Relaxed crystal structures

V2Mo2O11 (Pmmn), relaxed in r2SCAN:
{"group": "Pmmn", "origin": 2, "cell": {"a": 26.376, "b": 3.669, "c": 4.174}, "sites": [["V", "4f", 0.0431, 0.25, 0.894], ["Mo", "4f", 0.1791, 0.25, 0.9123], ["O", "4f", 0.044, 0.25, 0.5163], ["O", "4f", 0.9704, 0.25, 0.0098], ["O", "4f", 0.1084, 0.25, 0.994], ["O", "4f", 0.1793, 0.25, 0.507], ["O", "4f", 0.1788, 0.75, 0.0068], ["O", "2a", 0.25, 0.25, 0.9903]]}

LiVMoO6 (Cm), relaxed in r2SCAN:
{"group": "Cm", "cell": {"a": 9.334, "b": 3.628, "c": 6.659, "beta": 111.85}, "sites": [["Li", "2a", 0, 0, 0], ["Mo", "2a", 0.1644, 0, 0.6204], ["V", "2a", 0.7894, 0, 0.3131], ["O", "2a", 0.0048, 0, 0.694], ["O", "2a", 0.9544, 0, 0.2705], ["O", "2a", 0.3178, 0, 0.8596], ["O", "2a", 0.6496, 0, 0.0792], ["O", "2a", 0.2824, 0, 0.4008], ["O", "2a", 0.6674, 0, 0.5301]]}

Nb2Mo2O11 (P21/c), relaxed in r2SCAN:
{"group": "P2_1/a", "cell": {"a": 27.423, "b": 3.874, "c": 3.988, "beta": 89.77}, "sites": [["Mo", "4e", 0.0666, 0.0796, 0.084], ["Nb", "4e", 0.2021, 0.988, 0.9315], ["O", "2a", 0, 0, 0], ["O", "4e", 0.1335, 0.0014, -0.0028], ["O", "4e", 0.2197, 0.4886, -0.0077], ["O", "4e", 0.2026, -0.0133, 0.4867], ["O", "4e", 0.0663, 0.0394, 0.5131], ["O", "4e", 0.067, 0.5236, 0.0271]]}

V2Mo2O11 (P21/c), relaxed in r2SCAN:
{"group": "P2_1/a", "cell": {"a": 26.003, "b": 3.727, "c": 4.162, "beta": 90.09}, "sites": [["Mo", "4e", 0.0706, 0.0629, 0.0902], ["V", "4e", 0.207, 0.9918, 0.8959], ["O", "2a", 0, 0, 0], ["O", "4e", 0.1413, 0.0016, 0.0037], ["O", "4e", 0.2202, 0.4948, -0.0127], ["O", "4e", 0.2056, -0.0074, 0.5171], ["O", "4e", 0.07, 0.0451, 0.4982], ["O", "4e", 0.0712, 0.5266, 0.004]]}

V2Mo2O11 (Cc), relaxed in r2SCAN:
{"group": "Cc", "cell": {"a": 8.165, "b": 7.41, "c": 26.056, "beta": 90.04}, "sites": [["V", "4a", 0, 0.121, 0], ["V", "4a", 0.0011, 0.3783, 0.5001], ["V", "4a", 0.3983, 0.1285, 0.5868], ["V", "4a", 0.3995, 0.3712, 0.0872], ["Mo", "4a", 0.4002, 0.151, 0.8637], ["Mo", "4a", 0.4077, 0.3342, 0.3638], ["Mo", "4a", 0.4921, 0.4156, 0.2234], ["Mo", "4a", 0.4996, 0.0991, 0.7231], ["O", "4a", 0.0024, 0.3623, 0.7227], ["O", "4a", 0.1934, 0.1215, 0.9984], ["O", "4a", 0.1944, 0.3779, 0.4995], ["O", "4a", 0.1972, 0.0975, 0.8636], ["O", "4a", 0.1987, 0.0542, 0.7244], ["O", "4a", 0.2011, 0.3041, 0.3629], ["O", "4a", 0.2026, 0.3472, 0.2231], ["O", "4a", 0.205, 0.1288, 0.5874], ["O", "4a", 0.2061, 0.3724, 0.0888], ["O", "4a", 0.3978, 0.3879, 0.8637], ["O", "4a", 0.4148, 0.3615, 0.7226], ["O", "4a", 0.4442, 0.1225, 0.0733], ["O", "4a", 0.4455, 0.3769, 0.5736], ["O", "4a", 0.4464, 0.3768, 0.4342], ["O", "4a", 0.4478, 0.1222, 0.6529], ["O", "4a", 0.4496, 0.3736, 0.2935], ["O", "4a", 0.4505, 0.124, 0.7935], ["O", "4a", 0.451, 0.1293, 0.9341], ["O", "4a", 0.4542, 0.3728, 0.0138], ["O", "4a", 0.4537, 0.3747, 0.1529], ["O", "4a", 0.455, 0.1271, 0.5133], ["O", "4a", 0.485, 0.1114, 0.365]]}

V4WMo3O22 (Cc), relaxed in r2SCAN:
{"group": "Cc", "cell": {"a": 8.114, "b": 7.402, "c": 26.153, "beta": 90.07}, "sites": [["V", "4a", -0.0009, 0.1217, 0.0001], ["V", "4a", 0, 0.3781, 0.5], ["V", "4a", 0.3985, 0.1285, 0.5869], ["V", "4a", 0.3991, 0.3708, 0.087], ["Mo", "4a", 0.4037, 0.1444, 0.8636], ["W", "4a", 0.4093, 0.3437, 0.3634], ["Mo", "4a", 0.4908, 0.4163, 0.2227], ["Mo", "4a", 0.498, 0.0987, 0.723], ["O", "4a", 0.0031, 0.3617, 0.7231], ["O", "4a", 0.1937, 0.1221, 0.9988], ["O", "4a", 0.1946, 0.378, 0.4994], ["O", "4a", 0.197, 0.0991, 0.8638], ["O", "4a", 0.1986, 0.0522, 0.7232], ["O", "4a", 0.1983, 0.3158, 0.3624], ["O", "4a", 0.202, 0.3458, 0.2236], ["O", "4a", 0.2039, 0.1287, 0.5877], ["O", "4a", 0.2044, 0.3722, 0.0883], ["O", "4a", 0.4057, 0.3848, 0.8643], ["O", "4a", 0.4119, 0.3613, 0.7217], ["O", "4a", 0.444, 0.1227, 0.0732], ["O", "4a", 0.4451, 0.3771, 0.5737], ["O", "4a", 0.4471, 0.3758, 0.4343], ["O", "4a", 0.4487, 0.1205, 0.6528], ["O", "4a", 0.4514, 0.3779, 0.2932], ["O", "4a", 0.4461, 0.1254, 0.7929], ["O", "4a", 0.4499, 0.1268, 0.9343], ["O", "4a", 0.4535, 0.3729, 0.0138], ["O", "4a", 0.4516, 0.373, 0.1527], ["O", "4a", 0.4538, 0.1273, 0.5136], ["O", "4a", 0.4814, 0.1136, 0.3642]]}

V4WMo3O22 (Cc), relaxed in r2SCAN+U:
{"group": "Cc", "cell": {"a": 8.111, "b": 7.401, "c": 26.182, "beta": 90.07}, "sites": [["V", "4a", -0.0009, 0.122, 0.0001], ["V", "4a", -0.0001, 0.3779, 0.5], ["V", "4a", 0.3984, 0.1281, 0.5869], ["V", "4a", 0.3989, 0.3713, 0.087], ["Mo", "4a", 0.4042, 0.1425, 0.8636], ["W", "4a", 0.409, 0.3461, 0.3635], ["Mo", "4a", 0.4905, 0.4148, 0.2227], ["Mo", "4a", 0.4973, 0.0998, 0.723], ["O", "4a", 0.0016, 0.3624, 0.7233], ["O", "4a", 0.1939, 0.1223, 0.9989], ["O", "4a", 0.1947, 0.3776, 0.4995], ["O", "4a", 0.1969, 0.0985, 0.8638], ["O", "4a", 0.1986, 0.0542, 0.7231], ["O", "4a", 0.1977, 0.3187, 0.3624], ["O", "4a", 0.2017, 0.3456, 0.2236], ["O", "4a", 0.2036, 0.1285, 0.5877], ["O", "4a", 0.2041, 0.3726, 0.0882], ["O", "4a", 0.4069, 0.3837, 0.8645], ["O", "4a", 0.4124, 0.3619, 0.7215], ["O", "4a", 0.4439, 0.1228, 0.0731], ["O", "4a", 0.4452, 0.377, 0.5737], ["O", "4a", 0.4473, 0.3753, 0.4344], ["O", "4a", 0.4487, 0.1201, 0.6527], ["O", "4a", 0.4513, 0.3787, 0.2931], ["O", "4a", 0.4456, 0.1262, 0.7929], ["O", "4a", 0.4497, 0.126, 0.9344], ["O", "4a", 0.4533, 0.3731, 0.0138], ["O", "4a", 0.4512, 0.3724, 0.1527], ["O", "4a", 0.4537, 0.1272, 0.5137], ["O", "4a", 0.4802, 0.1146, 0.364]]}

V4WMo3O22 (P1), relaxed in r2SCAN:
{"group": "P1", "cell": {"a": 12.089, "b": 5.403, "c": 6.588, "alpha": 90.06, "beta": 86.24, "gamma": 89.99}, "sites": [["W", "1a", 0.0781, 0.2985, 0.8379], ["Mo", "1a", 0.9216, 0.8009, 0.1591], ["Mo", "1a", 0.1814, 0.8026, 0.4697], ["Mo", "1a", 0.8187, 0.3023, 0.5315], ["V", "1a", 0.3234, 0.2894, 0.15], ["V", "1a", 0.6745, 0.7892, 0.8484], ["V", "1a", 0.4058, 0.7339, 0.8109], ["V", "1a", 0.5942, 0.235, 0.1898], ["O", "1a", 0.9906, 0.0367, 0.0173], ["O", "1a", 0.0092, 0.5361, 0.9829], ["O", "1a", 0.0668, 0.7504, 0.3242], ["O", "1a", 0.935, 0.25, 0.6773], ["O", "1a", 0.1398, 0.4802, 0.6351], ["O", "1a", 0.8623, 0.9761, 0.365], ["O", "1a", 0.1197, 0.9814, 0.6698], ["O", "1a", 0.8797, 0.4782, 0.3329], ["O", "1a", 0.193, 0.2455, 0.9853], ["O", "1a", 0.8079, 0.7464, 0.0172], ["O", "1a", 0.251, 0.032, 0.3197], ["O", "1a", 0.7498, 0.5303, 0.6839], ["O", "1a", 0.2676, 0.5178, 0.2792], ["O", "1a", 0.7335, 0.0153, 0.721], ["O", "1a", 0.3251, 0.7493, 0.6118], ["O", "1a", 0.6758, 0.2472, 0.3895], ["O", "1a", 0.3851, 0.4481, 0.9307], ["O", "1a", 0.6154, 0.9489, 0.0681], ["O", "1a", 0.3752, 0.9546, 0.9731], ["O", "1a", 0.6253, 0.4566, 0.0286], ["O", "1a", 0.4515, 0.2571, 0.2681], ["O", "1a", 0.5492, 0.7579, 0.7283]]}
